Relaxed structures from a DFT study of these cases:
- HfCl4 adsorbed on a full inhibitor layer of acetylacetone (enol) (bound by Hacac → C5H7O2* + ½ H2; 2.7 per nm²) on bare Co(0001)
- the reaction [C5H7O2]* + HfCl4 → Cl* + [C5H7O2]HfCl3* at a full inhibitor layer of acetylacetone (enol) (bound by Hacac → C5H7O2* + ½ H2; 2.7 per nm²) on bare Co(0001)
- the reaction HfCl4 → HfCl3* + Cl* at a full inhibitor layer of acetylacetone (enol) (bound by Hacac → C5H7O2* + ½ H2; 2.7 per nm²) on bare Co(0001)
- HfCl4 adsorbed on a full inhibitor layer of acetylacetone (enol) (bound by Hacac → C5H7O2* + ½ H2; 2.7 per nm²), less one molecule per cell, on bare Co(0001)
- the reaction [C5H7O2]* + HfCl4 → Cl* + [C5H7O2]HfCl3* at a full inhibitor layer of acetylacetone (enol) (bound by Hacac → C5H7O2* + ½ H2; 2.7 per nm²), less one molecule per cell, on bare Co(0001)
- the reaction HfCl4 → HfCl3* + Cl* at a full inhibitor layer of acetylacetone (enol) (bound by Hacac → C5H7O2* + ½ H2; 2.7 per nm²), less one molecule per cell, on bare Co(0001)

They can include metastable forms and reference structures, such as a clean host or a free molecule. Learned potentials proposed many of the starting structures, and made any amorphous part.

A slab (C15Co112H21O6, net moment 200.5 μB), relaxed in r2SCAN+rVV10 with the first 56 atoms held:
154
Lattice="13.0347 0 0 -6.5174 11.2884 0 0 0 25" pbc="T T F"
Co 3.724 0.537 6
Co 10.242 0.537 6
Co -0.466 1.344 6
Co 6.052 1.344 6
Co 1.862 2.15 6
Co 8.38 2.15 6
Co 4.19 2.957 6
Co 10.707 2.957 6
Co 0 3.763 6
Co 6.517 3.763 6
Co 2.328 4.569 6
Co 8.845 4.569 6
Co -1.862 5.375 6
Co 4.655 5.375 6
Co 0.465 6.182 6
Co 6.983 6.182 6
Co -3.724 6.988 6
Co 2.793 6.988 6
Co -1.397 7.794 6
Co 5.121 7.794 6
Co 0.931 8.601 6
Co 7.448 8.601 6
Co -3.259 9.407 6
Co 3.259 9.407 6
Co -0.931 10.213 6
Co 5.586 10.213 6
Co -5.121 11.02 6
Co 1.397 11.02 6
Co 5.121 0.269 8.001
Co 11.638 0.269 8.001
Co 0.931 1.075 8.001
Co 7.448 1.075 8.001
Co 3.259 1.881 8.001
Co 9.776 1.881 8.001
Co -0.931 2.688 8.001
Co 5.586 2.688 8.001
Co 1.397 3.494 8.001
Co 7.914 3.494 8.001
Co 3.724 4.3 8.001
Co 10.242 4.3 8.001
Co -0.465 5.107 8.001
Co 6.052 5.107 8.001
Co 1.862 5.913 8.001
Co 8.38 5.913 8.001
Co -2.328 6.719 8.001
Co 4.19 6.719 8.001
Co 0 7.526 8.001
Co 6.517 7.526 8.001
Co -4.19 8.332 8.001
Co 2.328 8.332 8.001
Co -1.862 9.138 8.001
Co 4.655 9.138 8.001
Co 0.466 9.945 8.001
Co 6.983 9.945 8.001
Co -3.724 10.751 8.001
Co 2.793 10.751 8.001
Co 10.262 0.537 10.04
Co -0.47 1.345 10.025
Co 1.893 2.152 10.046
Co 8.392 2.151 10.032
Co 10.708 2.966 10.032
Co 6.516 3.746 10.043
Co 0.004 3.783 10.03
Co 8.855 4.578 10.028
Co 6.987 6.21 10.046
Co -3.713 6.994 10.022
Co -3.257 9.423 10.025
Co -5.114 11.017 10.049
Co 1.401 11.011 10.033
Co 3.744 0.553 10.118
Co 6.048 1.354 10.058
Co 4.211 2.945 10.134
Co 2.347 4.582 10.059
Co -1.834 5.379 10.055
Co 4.656 5.381 10.054
Co 2.801 6.998 10.081
Co -1.363 7.792 10.052
Co 5.123 7.821 10.102
Co 0.941 8.591 10.112
Co 7.434 8.609 10.077
Co 3.277 9.387 10.097
Co -0.919 10.238 10.057
Co 5.602 10.21 10.136
Co 0.497 6.189 10.151
Co 0.876 1.102 11.91
Co 7.498 1.089 11.944
Co -0.945 2.702 11.925
Co 1.35 3.509 11.917
Co 6.109 5.076 11.917
Co 8.393 5.892 11.947
Co -2.38 6.715 11.934
Co -4.159 8.324 11.939
Co -1.886 9.139 11.908
Co 2.78 10.774 11.921
Co 11.587 0.313 12.039
Co 9.776 1.903 11.951
Co 7.949 3.504 11.951
Co 3.737 4.313 12.031
Co 10.244 4.298 11.959
Co 4.255 6.678 12.009
Co 0.476 9.984 12.009
Co -3.728 10.735 12.006
Co 5.199 0.251 12.084
Co 5.698 2.676 12.127
Co -0.515 5.09 12.076
Co 1.953 5.869 12.097
Co 6.592 7.515 12.065
Co 2.365 8.304 12.092
Co 7.083 9.983 12.081
Co 3.138 1.896 12.151
Co -0.126 7.524 12.165
Co 4.618 9.181 12.193
O 3.371 0.428 13.625
O 3.888 3.095 13.618
O 5.276 7.765 13.646
O 0.728 8.745 13.568
O -0.024 6.128 13.69
O 5.077 10.539 13.718
C 4.649 0.239 14.019
C 5.539 1.381 14.021
C 1.257 5.867 14.02
C 2.225 6.946 14.049
C 5.123 2.769 14.051
C 6.538 7.949 14.069
C 1.914 8.355 14.07
C 7.079 9.288 14.145
C 6.363 10.507 14.088
H 6.499 1.197 14.499
H -0.053 1.331 14.454
H 3.166 6.697 14.53
H 0.907 3.824 14.57
H 7.022 5.918 14.586
H -4.968 9.354 14.591
H -2.101 9.469 14.577
H 2.48 10.312 14.723
H 5.429 4.715 14.832
C 0.334 0.4 14.877
H 1.423 0.441 14.912
C 1.451 4.697 14.943
H 2.502 4.436 15.048
C 7.136 6.922 14.986
C -1.638 10.385 14.959
H 6.782 3.597 15.143
C 5.698 3.689 15.08
H 8.201 7.112 15.121
C 2.549 9.275 15.061
H -0.576 10.196 15.103
H 3.598 9.028 15.21
H -0.051 0.313 15.9
H 1.039 4.955 15.926
H -2.095 10.623 15.927
H 6.644 6.976 15.966
H 2.022 9.183 16.02
H 5.268 3.45 16.062

A slab (C15Cl4Co112H21HfO6, net moment 200.2 μB), relaxed in r2SCAN+rVV10 with the first 56 atoms held:
159
Lattice="13.0347 0 0 -6.5174 11.2884 0 0 0 22.5" pbc="T T F"
Co 3.724 0.537 6
Co 10.242 0.537 6
Co -0.466 1.344 6
Co 6.052 1.344 6
Co 1.862 2.15 6
Co 8.38 2.15 6
Co 4.19 2.957 6
Co 10.707 2.957 6
Co 0 3.763 6
Co 6.517 3.763 6
Co 2.328 4.569 6
Co 8.845 4.569 6
Co -1.862 5.375 6
Co 4.655 5.375 6
Co 0.465 6.182 6
Co 6.983 6.182 6
Co -3.724 6.988 6
Co 2.793 6.988 6
Co -1.397 7.794 6
Co 5.121 7.794 6
Co 0.931 8.601 6
Co 7.448 8.601 6
Co -3.259 9.407 6
Co 3.259 9.407 6
Co -0.931 10.213 6
Co 5.586 10.213 6
Co -5.121 11.02 6
Co 1.397 11.02 6
Co 5.121 0.269 8.001
Co 11.638 0.269 8.001
Co 0.931 1.075 8.001
Co 7.448 1.075 8.001
Co 3.259 1.881 8.001
Co 9.776 1.881 8.001
Co -0.931 2.688 8.001
Co 5.586 2.688 8.001
Co 1.397 3.494 8.001
Co 7.914 3.494 8.001
Co 3.724 4.3 8.001
Co 10.242 4.3 8.001
Co -0.465 5.107 8.001
Co 6.052 5.107 8.001
Co 1.862 5.913 8.001
Co 8.38 5.913 8.001
Co -2.328 6.719 8.001
Co 4.19 6.719 8.001
Co 0 7.526 8.001
Co 6.517 7.526 8.001
Co -4.19 8.332 8.001
Co 2.328 8.332 8.001
Co -1.862 9.138 8.001
Co 4.655 9.138 8.001
Co 0.466 9.945 8.001
Co 6.983 9.945 8.001
Co -3.724 10.751 8.001
Co 2.793 10.751 8.001
Co -0.459 1.34 10.038
Co 1.894 2.154 10.047
Co 10.716 2.942 10.032
Co 0.007 3.773 10.03
Co 8.836 4.569 10.021
Co -1.826 5.38 10.028
Co 4.662 5.385 10.048
Co -3.71 6.99 10.039
Co -1.383 7.803 10.02
Co -3.27 9.422 10.046
Co -5.12 11.013 10.048
Co 1.4 11.017 10.032
Co 10.256 0.548 10.056
Co 3.745 0.558 10.105
Co 6.053 1.345 10.062
Co 8.407 2.161 10.087
Co 4.21 2.95 10.101
Co 6.534 3.746 10.065
Co 2.346 4.586 10.066
Co 0.516 6.173 10.091
Co 6.979 6.222 10.066
Co 2.803 6.989 10.108
Co 5.14 7.819 10.135
Co 0.955 8.61 10.053
Co 7.445 8.592 10.07
Co 3.274 9.389 10.091
Co -0.932 10.231 10.071
Co 5.594 10.211 10.112
Co 0.901 1.101 11.921
Co 7.471 1.061 11.945
Co -0.924 2.712 11.944
Co 1.369 3.507 11.924
Co 10.273 4.329 11.91
Co 6.108 5.091 11.934
Co 8.387 5.876 11.938
Co -0.064 7.504 11.923
Co -1.895 9.126 11.939
Co 2.771 10.773 11.921
Co 11.607 0.334 12.027
Co 3.746 4.339 11.989
Co -0.455 5.13 12.032
Co -2.355 6.692 11.97
Co 4.208 6.679 12.018
Co -4.16 8.322 11.988
Co 0.454 9.964 12.004
Co -3.733 10.762 11.984
Co 5.183 0.232 12.117
Co 3.17 1.903 12.134
Co 9.806 1.916 12.063
Co 5.681 2.686 12.067
Co 7.981 3.521 12.064
Co 2.302 8.299 12.084
Co 7.058 9.964 12.054
Co 1.891 5.857 12.176
Co 6.588 7.501 12.182
Co 4.56 9.187 12.16
O 4.003 3.113 13.538
O 0.582 8.543 13.494
O 3.545 0.459 13.61
O 4.935 7.797 13.625
O 5.273 10.502 13.634
Cl -2.653 8.004 13.847
C 5.689 1.475 13.97
C 5.238 2.844 14.001
C 7.033 8.904 13.972
C 6.557 10.276 13.973
C 4.787 0.345 14.099
C 1.157 5.542 14.119
O -0.234 5.579 14.128
C 1.707 8.133 14.096
Cl 8.979 2.656 14.152
C 1.988 6.728 14.162
C 6.145 7.782 14.187
Hf -1.941 4.481 14.319
H 0.614 0.992 14.486
H 6.648 1.319 14.46
H 1.384 3.419 14.51
H 5.66 4.835 14.494
H -5.052 8.779 14.481
H 2.954 6.532 14.615
H 2.257 10.113 14.701
C 5.788 3.852 14.943
C 1.69 4.385 14.92
C -5.825 11.265 14.882
H 2.774 4.406 14.961
H -4.775 11.022 15.032
C 2.332 9.086 15.067
H 6.841 3.693 15.163
H 3.381 8.85 15.23
H -0.494 10.264 15.191
C -1.491 10.702 15.245
H -2.224 9.904 15.269
H 7.237 6.386 15.424
C 6.334 6.998 15.448
Cl -1.082 2.699 15.598
H 5.467 6.374 15.643
H -6.345 11.259 15.847
H 5.218 3.823 15.881
H 1.28 4.448 15.935
Cl 9.73 5.566 15.929
H 1.806 9.016 16.028
H -1.561 11.277 16.175
H 6.442 7.701 16.28

A slab (C15Co112H21O6, net moment 200.9 μB), relaxed in r2SCAN+rVV10 with the first 56 atoms held:
154
Lattice="13.0347 0 0 -6.5174 11.2884 0 0 0 25" pbc="T T F"
Co 3.724 0.537 6
Co 10.242 0.537 6
Co -0.466 1.344 6
Co 6.052 1.344 6
Co 1.862 2.15 6
Co 8.38 2.15 6
Co 4.19 2.957 6
Co 10.707 2.957 6
Co 0 3.763 6
Co 6.517 3.763 6
Co 2.328 4.569 6
Co 8.845 4.569 6
Co -1.862 5.375 6
Co 4.655 5.375 6
Co 0.465 6.182 6
Co 6.983 6.182 6
Co -3.724 6.988 6
Co 2.793 6.988 6
Co -1.397 7.794 6
Co 5.121 7.794 6
Co 0.931 8.601 6
Co 7.448 8.601 6
Co -3.259 9.407 6
Co 3.259 9.407 6
Co -0.931 10.213 6
Co 5.586 10.213 6
Co -5.121 11.02 6
Co 1.397 11.02 6
Co 5.121 0.269 8.001
Co 11.638 0.269 8.001
Co 0.931 1.075 8.001
Co 7.448 1.075 8.001
Co 3.259 1.881 8.001
Co 9.776 1.881 8.001
Co -0.931 2.688 8.001
Co 5.586 2.688 8.001
Co 1.397 3.494 8.001
Co 7.914 3.494 8.001
Co 3.724 4.3 8.001
Co 10.242 4.3 8.001
Co -0.465 5.107 8.001
Co 6.052 5.107 8.001
Co 1.862 5.913 8.001
Co 8.38 5.913 8.001
Co -2.328 6.719 8.001
Co 4.19 6.719 8.001
Co 0 7.526 8.001
Co 6.517 7.526 8.001
Co -4.19 8.332 8.001
Co 2.328 8.332 8.001
Co -1.862 9.138 8.001
Co 4.655 9.138 8.001
Co 0.466 9.945 8.001
Co 6.983 9.945 8.001
Co -3.724 10.751 8.001
Co 2.793 10.751 8.001
Co 10.264 0.542 10.047
Co -0.47 1.344 10.036
Co 8.391 2.156 10.039
Co 10.712 2.969 10.036
Co 0.009 3.773 10.021
Co 2.352 4.564 10.046
Co 8.846 4.572 10.034
Co 6.983 6.212 10.045
Co -3.693 6.991 10.042
Co -3.254 9.421 10.027
Co -0.929 10.236 10.027
Co 1.408 11.029 10.02
Co 3.745 0.556 10.122
Co 6.049 1.364 10.064
Co 1.893 2.147 10.058
Co 4.203 2.948 10.148
Co 6.508 3.749 10.055
Co -1.867 5.386 10.062
Co 4.652 5.381 10.062
Co 0.474 6.21 10.069
Co 2.821 7.001 10.061
Co -1.375 7.779 10.108
Co 5.127 7.82 10.11
Co 0.94 8.588 10.083
Co 7.439 8.607 10.077
Co 3.284 9.399 10.074
Co 5.606 10.212 10.145
Co -5.112 11.014 10.051
Co 0.878 1.095 11.919
Co -0.949 2.7 11.949
Co 1.344 3.506 11.94
Co -0.459 5.089 11.932
Co 6.102 5.09 11.927
Co 1.886 5.883 11.921
Co 8.406 5.907 11.946
Co -4.143 8.321 11.929
Co -1.841 9.16 11.912
Co 0.478 9.963 11.919
Co 2.761 10.77 11.925
Co 7.491 1.095 11.962
Co 9.771 1.905 11.953
Co 7.943 3.513 11.961
Co 10.243 4.291 11.967
Co 4.224 6.686 12.019
Co 2.334 8.321 12.027
Co -3.727 10.728 12.013
Co 5.217 0.248 12.072
Co 11.579 0.314 12.052
Co 5.674 2.689 12.14
Co 3.722 4.336 12.057
Co -2.339 6.686 12.109
Co 6.599 7.522 12.072
Co 7.078 9.98 12.094
Co 3.134 1.88 12.169
Co 0.013 7.492 12.241
Co 4.583 9.184 12.188
O 3.901 3.065 13.617
O 5.194 7.76 13.602
O 3.359 0.397 13.651
O 1.297 8.029 13.739
O 5.037 10.531 13.722
O -1.239 7.017 13.777
C 4.652 0.194 13.987
C 5.543 1.339 14.009
C 5.118 2.723 14.08
C 6.445 7.917 14.069
C 7.017 9.239 14.142
C 6.329 10.477 14.078
H 6.502 1.151 14.485
H -0.039 1.296 14.474
H -2.119 9.423 14.517
H 6.849 5.876 14.591
H -5.033 9.282 14.598
C 0.32 0.35 14.886
H 1.409 0.365 14.927
H -0.531 10.091 14.949
C -1.597 10.311 14.887
H 5.353 4.635 14.955
C -0.974 6.738 15.001
C 6.984 6.873 14.999
C 1.336 7.657 14.966
C 5.671 3.612 15.146
H 6.76 3.561 15.189
H -2.458 5.236 15.16
H 8.05 7.031 15.155
H 3.372 7.195 15.252
H 2.998 8.889 15.452
C 0.252 7.042 15.602
C 2.629 7.884 15.671
C -2.064 6.061 15.762
H -0.075 0.257 15.905
H -2.887 6.766 15.912
H -1.971 10.531 15.896
H 6.471 6.94 15.968
H 5.267 3.304 16.118
H 0.379 6.761 16.639
H -1.729 5.697 16.731
H 2.551 7.726 16.745

A slab (C15Cl4Co112H21HfO6, net moment 200.3 μB), relaxed in r2SCAN+rVV10 with the first 56 atoms held:
159
Lattice="13.0347 0 0 -6.5174 11.2884 0 0 0 22.5" pbc="T T F"
Co 3.724 0.537 6
Co 10.242 0.537 6
Co -0.466 1.344 6
Co 6.052 1.344 6
Co 1.862 2.15 6
Co 8.38 2.15 6
Co 4.19 2.957 6
Co 10.707 2.957 6
Co 0 3.763 6
Co 6.517 3.763 6
Co 2.328 4.569 6
Co 8.845 4.569 6
Co -1.862 5.375 6
Co 4.655 5.375 6
Co 0.465 6.182 6
Co 6.983 6.182 6
Co -3.724 6.988 6
Co 2.793 6.988 6
Co -1.397 7.794 6
Co 5.121 7.794 6
Co 0.931 8.601 6
Co 7.448 8.601 6
Co -3.259 9.407 6
Co 3.259 9.407 6
Co -0.931 10.213 6
Co 5.586 10.213 6
Co -5.121 11.02 6
Co 1.397 11.02 6
Co 5.121 0.269 8.001
Co 11.638 0.269 8.001
Co 0.931 1.075 8.001
Co 7.448 1.075 8.001
Co 3.259 1.881 8.001
Co 9.776 1.881 8.001
Co -0.931 2.688 8.001
Co 5.586 2.688 8.001
Co 1.397 3.494 8.001
Co 7.914 3.494 8.001
Co 3.724 4.3 8.001
Co 10.242 4.3 8.001
Co -0.465 5.107 8.001
Co 6.052 5.107 8.001
Co 1.862 5.913 8.001
Co 8.38 5.913 8.001
Co -2.328 6.719 8.001
Co 4.19 6.719 8.001
Co 0 7.526 8.001
Co 6.517 7.526 8.001
Co -4.19 8.332 8.001
Co 2.328 8.332 8.001
Co -1.862 9.138 8.001
Co 4.655 9.138 8.001
Co 0.466 9.945 8.001
Co 6.983 9.945 8.001
Co -3.724 10.751 8.001
Co 2.793 10.751 8.001
Co 10.267 0.535 10.047
Co 1.891 2.15 10.034
Co 8.396 2.167 10.05
Co -3.722 6.99 10.026
Co -1.369 7.786 10.041
Co -3.256 9.415 10.011
Co -5.113 11.017 10.032
Co 1.404 11.015 10.039
Co 3.751 0.557 10.085
Co -0.482 1.36 10.065
Co 6.054 1.355 10.06
Co 4.209 2.956 10.105
Co 10.719 2.956 10.091
Co -0.012 3.757 10.063
Co 6.529 3.754 10.066
Co 2.335 4.592 10.06
Co 8.855 4.577 10.073
Co -1.853 5.365 10.051
Co 4.661 5.38 10.051
Co 0.479 6.187 10.116
Co 6.99 6.21 10.071
Co 2.797 6.996 10.087
Co 5.139 7.799 10.079
Co 0.936 8.585 10.112
Co 7.431 8.601 10.072
Co 3.257 9.386 10.057
Co -0.913 10.237 10.052
Co 5.614 10.216 10.087
Co 0.908 1.083 11.909
Co 1.375 3.489 11.906
Co 6.079 5.11 11.93
Co -2.36 6.728 11.914
Co -4.167 8.339 11.93
Co -1.881 9.13 11.895
Co 2.791 10.775 11.95
Co 11.633 0.246 12.044
Co 7.503 1.088 11.951
Co 9.77 1.837 12
Co 7.942 3.489 12.032
Co 3.736 4.334 12.005
Co 10.258 4.291 12.022
Co -0.498 5.071 12.011
Co 8.376 5.958 12.008
Co 4.216 6.693 12.011
Co 4.63 9.181 11.989
Co 0.471 9.983 12.005
Co -3.707 10.719 11.952
Co 5.2 0.247 12.067
Co 3.17 1.898 12.1
Co -0.951 2.685 12.097
Co 5.676 2.686 12.094
Co 1.921 5.893 12.101
Co 6.564 7.547 12.142
Co 2.359 8.339 12.088
Co 7.076 10.004 12.067
Co -0.115 7.527 12.151
O 3.516 0.425 13.503
O 3.942 3.092 13.558
O 0.204 6.046 13.602
O 5.033 8.017 13.581
O 0.665 8.756 13.578
Cl 8.9 4.729 13.884
C 4.75 0.261 14.013
C 5.604 1.417 14.037
C 5.161 2.785 14.041
C 7.105 9.126 13.993
C 6.707 10.519 14.001
O 5.363 10.845 13.973
C 1.453 5.918 14.071
C 2.307 7.076 14.067
C 1.884 8.45 14.059
C 6.238 7.986 14.15
H 1.054 1.181 14.42
H -4.946 8.966 14.432
H 6.561 1.262 14.522
H 5.662 4.769 14.532
H 3.268 6.919 14.539
Hf 10.734 1.152 14.565
H 1.488 3.823 14.577
H -2.006 9.495 14.584
H 2.256 10.442 14.68
C 1.011 0.169 14.84
Cl -1.027 3.118 14.755
H -4.491 11.097 14.945
C 5.741 3.78 14.982
C 1.763 4.789 15
C 2.482 9.424 15.017
C -1.576 10.422 14.974
H 3.555 9.284 15.12
H 6.782 3.569 15.208
H 2.827 4.771 15.229
H -0.52 10.259 15.178
H 7.372 6.563 15.311
C 6.431 7.114 15.349
H 5.607 6.414 15.444
Cl 8.62 1.73 15.514
H 0.542 0.236 15.826
H 5.165 3.773 15.917
H 1.195 4.923 15.927
H -2.08 10.67 15.917
H 2.026 9.311 16.009
H 6.445 7.748 16.242
Cl 11.231 0.273 16.776

A slab (C15Cl4Co112H21HfO6, net moment 200.5 μB), relaxed in r2SCAN+rVV10 with the first 56 atoms held:
159
Lattice="13.0347 0 0 -6.5174 11.2884 0 0 0 22.5" pbc="T T F"
Co 3.724 0.537 6
Co 10.242 0.537 6
Co -0.466 1.344 6
Co 6.052 1.344 6
Co 1.862 2.15 6
Co 8.38 2.15 6
Co 4.19 2.957 6
Co 10.707 2.957 6
Co 0 3.763 6
Co 6.517 3.763 6
Co 2.328 4.569 6
Co 8.845 4.569 6
Co -1.862 5.375 6
Co 4.655 5.375 6
Co 0.465 6.182 6
Co 6.983 6.182 6
Co -3.724 6.988 6
Co 2.793 6.988 6
Co -1.397 7.794 6
Co 5.121 7.794 6
Co 0.931 8.601 6
Co 7.448 8.601 6
Co -3.259 9.407 6
Co 3.259 9.407 6
Co -0.931 10.213 6
Co 5.586 10.213 6
Co -5.121 11.02 6
Co 1.397 11.02 6
Co 5.121 0.269 8.001
Co 11.638 0.269 8.001
Co 0.931 1.075 8.001
Co 7.448 1.075 8.001
Co 3.259 1.881 8.001
Co 9.776 1.881 8.001
Co -0.931 2.688 8.001
Co 5.586 2.688 8.001
Co 1.397 3.494 8.001
Co 7.914 3.494 8.001
Co 3.724 4.3 8.001
Co 10.242 4.3 8.001
Co -0.465 5.107 8.001
Co 6.052 5.107 8.001
Co 1.862 5.913 8.001
Co 8.38 5.913 8.001
Co -2.328 6.719 8.001
Co 4.19 6.719 8.001
Co 0 7.526 8.001
Co 6.517 7.526 8.001
Co -4.19 8.332 8.001
Co 2.328 8.332 8.001
Co -1.862 9.138 8.001
Co 4.655 9.138 8.001
Co 0.466 9.945 8.001
Co 6.983 9.945 8.001
Co -3.724 10.751 8.001
Co 2.793 10.751 8.001
Co 0.004 3.786 10.025
Co 4.663 5.37 10.031
Co 7.004 6.183 10.025
Co 5.129 7.811 10.035
Co 7.453 8.622 10.039
Co -3.252 9.43 10.027
Co 1.407 11.007 10.034
Co 3.751 0.553 10.118
Co 10.265 0.556 10.069
Co -0.452 1.342 10.051
Co 6.053 1.357 10.066
Co 1.884 2.146 10.06
Co 8.413 2.148 10.057
Co 4.2 2.95 10.116
Co 10.686 2.964 10.054
Co 6.522 3.743 10.058
Co 2.343 4.592 10.067
Co 8.855 4.584 10.068
Co -1.843 5.376 10.096
Co 0.478 6.198 10.124
Co -3.712 6.993 10.051
Co 2.787 6.992 10.057
Co -1.371 7.786 10.054
Co 0.949 8.587 10.117
Co 3.271 9.396 10.062
Co -0.911 10.24 10.059
Co 5.598 10.215 10.081
Co -5.111 11.035 10.083
Co 7.487 1.058 11.925
Co -0.953 2.714 11.932
Co 1.364 3.496 11.917
Co 7.929 3.483 11.941
Co 6.084 5.118 11.927
Co 4.244 6.72 11.928
Co 6.534 7.501 11.921
Co -4.195 8.356 11.918
Co -1.883 9.139 11.906
Co 2.822 10.755 11.93
Co 11.64 0.291 12.034
Co 0.87 1.12 12.009
Co 3.741 4.346 12.01
Co 10.259 4.328 12.048
Co 8.368 5.914 12.023
Co -2.368 6.743 12
Co 4.696 9.134 12.03
Co 7.022 9.929 12.031
Co 0.475 9.974 12.007
Co -3.759 10.721 12.018
Co 5.191 0.249 12.1
Co 3.158 1.903 12.128
Co 9.799 1.894 12.112
Co 5.661 2.684 12.11
Co -0.459 5.042 12.053
Co 1.937 5.907 12.084
Co -0.092 7.541 12.147
Co 2.436 8.34 12.087
O 3.428 0.461 13.577
O 3.987 3.12 13.573
O 0.311 6.095 13.579
O 0.678 8.789 13.59
O 5.715 10.103 13.665
Cl -3.335 5.788 13.901
C 2.394 7.172 14.037
C 1.927 8.536 14.027
C 4.676 0.274 14.055
C 5.569 1.405 14.105
C 5.199 2.797 14.071
C 1.56 5.993 14.059
H 5.879 7.614 14.183
Cl 9.015 2.22 14.328
Hf 11.568 1.981 14.427
O 0.432 1.251 14.502
H 3.363 7.037 14.51
C 6.575 9.623 14.529
H 6.523 1.204 14.584
H 5.682 4.805 14.611
H -2.147 9.505 14.569
H 2.345 10.564 14.579
H 1.476 3.932 14.652
C 2.525 9.549 14.943
C 5.815 3.792 15.004
C 1.877 4.883 15.005
C 6.393 8.199 14.956
H 3.598 9.41 15.049
C -1.645 10.393 14.966
H 6.878 3.605 15.148
H 2.955 4.791 15.127
H -0.589 10.166 15.096
H 7.341 7.721 15.202
C 1.126 0.469 15.288
C -5.527 10.389 15.259
H 2.696 1.833 15.681
Cl -1.197 3.917 15.721
H 5.763 8.194 15.856
H 2.068 9.464 15.937
H -4.905 9.826 15.943
H -2.079 10.622 15.946
H 5.316 3.731 15.98
H 1.418 5.098 15.976
Cl 11.083 0.475 16.237
C 2.024 1.176 16.24
H 2.599 0.487 16.855
H 1.412 1.813 16.887

A slab (C15Co112H21O6, net moment 200.7 μB), relaxed in r2SCAN+rVV10 with the first 56 atoms held:
154
Lattice="13.0347 0 0 -6.5174 11.2884 0 0 0 25" pbc="T T F"
Co 3.724 0.537 6
Co 10.242 0.537 6
Co -0.466 1.344 6
Co 6.052 1.344 6
Co 1.862 2.15 6
Co 8.38 2.15 6
Co 4.19 2.957 6
Co 10.707 2.957 6
Co 0 3.763 6
Co 6.517 3.763 6
Co 2.328 4.569 6
Co 8.845 4.569 6
Co -1.862 5.375 6
Co 4.655 5.375 6
Co 0.465 6.182 6
Co 6.983 6.182 6
Co -3.724 6.988 6
Co 2.793 6.988 6
Co -1.397 7.794 6
Co 5.121 7.794 6
Co 0.931 8.601 6
Co 7.448 8.601 6
Co -3.259 9.407 6
Co 3.259 9.407 6
Co -0.931 10.213 6
Co 5.586 10.213 6
Co -5.121 11.02 6
Co 1.397 11.02 6
Co 5.121 0.269 8.001
Co 11.638 0.269 8.001
Co 0.931 1.075 8.001
Co 7.448 1.075 8.001
Co 3.259 1.881 8.001
Co 9.776 1.881 8.001
Co -0.931 2.688 8.001
Co 5.586 2.688 8.001
Co 1.397 3.494 8.001
Co 7.914 3.494 8.001
Co 3.724 4.3 8.001
Co 10.242 4.3 8.001
Co -0.465 5.107 8.001
Co 6.052 5.107 8.001
Co 1.862 5.913 8.001
Co 8.38 5.913 8.001
Co -2.328 6.719 8.001
Co 4.19 6.719 8.001
Co 0 7.526 8.001
Co 6.517 7.526 8.001
Co -4.19 8.332 8.001
Co 2.328 8.332 8.001
Co -1.862 9.138 8.001
Co 4.655 9.138 8.001
Co 0.466 9.945 8.001
Co 6.983 9.945 8.001
Co -3.724 10.751 8.001
Co 2.793 10.751 8.001
Co 8.396 2.15 10.035
Co 10.71 2.963 10.034
Co 0.001 3.783 10.035
Co 8.857 4.578 10.039
Co 4.667 5.369 10.039
Co 6.998 6.182 10.032
Co -3.716 6.993 10.032
Co 5.137 7.81 10.044
Co 7.456 8.615 10.041
Co -3.258 9.425 10.037
Co 1.407 11.014 10.043
Co 10.268 0.537 10.057
Co 3.746 0.551 10.122
Co -0.447 1.34 10.078
Co 6.05 1.351 10.066
Co 1.879 2.143 10.072
Co 4.207 2.948 10.126
Co 6.518 3.747 10.054
Co 2.349 4.592 10.069
Co -1.841 5.38 10.056
Co 0.484 6.195 10.138
Co 2.788 6.995 10.059
Co -1.367 7.795 10.051
Co 0.948 8.592 10.127
Co 3.27 9.392 10.075
Co -0.915 10.236 10.071
Co 5.594 10.224 10.087
Co -5.112 11.043 10.095
Co -0.962 2.708 11.93
Co 1.366 3.518 11.913
Co 7.955 3.507 11.948
Co 6.091 5.109 11.941
Co -2.384 6.719 11.944
Co 4.246 6.715 11.929
Co 6.547 7.492 11.941
Co -4.19 8.317 11.947
Co -1.898 9.133 11.92
Co 2.808 10.765 11.94
Co 7.509 1.088 11.954
Co 9.786 1.888 11.969
Co 3.743 4.344 12.031
Co 10.234 4.303 11.964
Co -0.512 5.083 12.049
Co 8.389 5.899 11.975
Co 4.684 9.108 12.039
Co 7.032 9.911 11.998
Co 0.479 9.986 12.023
Co -3.747 10.708 12.031
Co 5.196 0.252 12.097
Co 11.619 0.298 12.064
Co 0.879 1.108 12.066
Co 3.178 1.919 12.129
Co 5.698 2.691 12.104
Co 1.935 5.906 12.106
Co 2.423 8.332 12.108
Co -0.116 7.555 12.154
O 3.46 0.473 13.579
O 3.959 3.144 13.62
O 0.144 6.131 13.608
O 0.673 8.794 13.604
O 5.649 10.163 13.568
C 4.711 0.3 14.047
O 0.742 1.329 14.025
C 5.602 1.44 14.047
C 5.208 2.833 14.034
C 1.911 8.485 14.042
C 1.403 5.955 14.052
C 2.298 7.09 14.065
H 5.7 7.782 14.343
H 6.566 1.253 14.516
H 3.256 6.896 14.541
H 1.119 3.908 14.602
H 5.722 4.83 14.606
H -2.108 9.555 14.638
C 6.345 9.808 14.629
H 2.395 10.49 14.609
C 5.857 3.807 14.97
C 1.611 4.806 14.985
C 2.529 9.471 14.985
C -1.614 10.458 15.006
C 0.99 0.708 15.094
H 6.926 3.611 15.065
H 2.669 4.592 15.122
C 6.149 8.404 15.125
H 3.594 9.286 15.11
H -0.559 10.242 15.159
H 7.099 7.961 15.426
C -5.881 10.657 15.362
H 2.584 1.973 15.697
H 5.393 3.727 15.962
H 1.162 5.051 15.957
H 5.486 8.402 15.997
H 2.041 9.394 15.965
H -2.069 10.729 15.968
C 1.723 1.482 16.155
H -5.472 10.228 16.269
H 1.068 2.268 16.541
H 2.041 0.854 16.986
